Relaxed structures: Ti5MnIr6

In Ti5MnIr6, one Ti atom in 10 (next to 8 Ir) was replaced by V or Zr. All runs used one cell of 24 atoms, in which the atoms and the lattice relaxed.

V substituting for Ti (next to 8 Ir) in Ti5MnIr6 (Immm), 1 in 10, spin-polarized, relaxed in PBEsol:
{"group": "C2/m", "cell": {"a": 8.067, "b": 12.047, "c": 8.068, "beta": 119.51}, "sites": [["Ir", "4i", 0.1379, 0, 0.3565], ["Ir", "4i", 0.1434, 0.5, 0.8621], ["Ir", "8j", 0.1157, 0.166, 0.8849], ["Ir", "8j", 0.1179, 0.3342, 0.3815], ["Mn", "4i", 0.2498, 0.5, 0.251], ["Ti", "2d", 0, 0.5, 0.5], ["Ti", "4g", 0, 0.3606, 0], ["Ti", "4h", 0, 0.1394, 0.5], ["Ti", "8j", 0.2494, 0.3155, 0.7496], ["V", "2a", 0, 0, 0]]}

V substituting for Ti (next to 8 Ir) in Ti5MnIr6 (Immm), 1 in 10, spin-polarized, relaxed in r2SCAN (doubtful):
{"group": "C2/m", "cell": {"a": 8.06, "b": 12.275, "c": 8.06, "beta": 118.02}, "sites": [["Ir", "4i", 0.1364, 0, 0.3578], ["Ir", "4i", 0.1423, 0.5, 0.8635], ["Ir", "8j", 0.1158, 0.1673, 0.885], ["Ir", "8j", 0.117, 0.3322, 0.3822], ["Mn", "4i", 0.2491, 0.5, 0.2511], ["Ti", "2d", 0, 0.5, 0.5], ["Ti", "4g", 0, 0.3523, 0], ["Ti", "4h", 0, 0.1477, 0.5], ["Ti", "8j", 0.2499, 0.1806, 0.2498], ["V", "2a", 0, 0, 0]]}

Zr substituting for Ti (next to 8 Ir) in Ti5MnIr6 (Immm), 1 in 10, spin-polarized, relaxed in PBEsol:
{"group": "C2/m", "cell": {"a": 8.104, "b": 12.204, "c": 8.106, "beta": 119.12}, "sites": [["Ir", "4i", 0.128, 0.5, 0.8576], ["Ir", "4i", 0.1421, 0, 0.3721], ["Ir", "8j", 0.1175, 0.3335, 0.3822], ["Ir", "8j", 0.122, 0.169, 0.8781], ["Mn", "4i", 0.2482, 0, 0.7514], ["Ti", "2d", 0, 0.5, 0.5], ["Ti", "4g", 0, 0.3572, 0], ["Ti", "4h", 0, 0.1429, 0.5], ["Ti", "8j", 0.2496, 0.3164, 0.747], ["Zr", "2a", 0, 0, 0]]}

Zr substituting for Ti (next to 8 Ir) in Ti5MnIr6 (Immm), 1 in 10, spin-polarized, relaxed in r2SCAN (doubtful):
{"group": "C2/m", "cell": {"a": 8.086, "b": 12.445, "c": 8.091, "beta": 117.53}, "sites": [["Ir", "4i", 0.1262, 0.5, 0.859], ["Ir", "4i", 0.1405, 0, 0.3739], ["Ir", "8j", 0.1177, 0.332, 0.3828], ["Ir", "8j", 0.122, 0.171, 0.8775], ["Mn", "4i", 0.2487, 0, 0.7522], ["Ti", "2d", 0, 0.5, 0.5], ["Ti", "4g", 0, 0.3487, 0], ["Ti", "4h", 0, 0.1508, 0.5], ["Ti", "8j", 0.2495, 0.3205, 0.7469], ["Zr", "2a", 0, 0, 0]]}
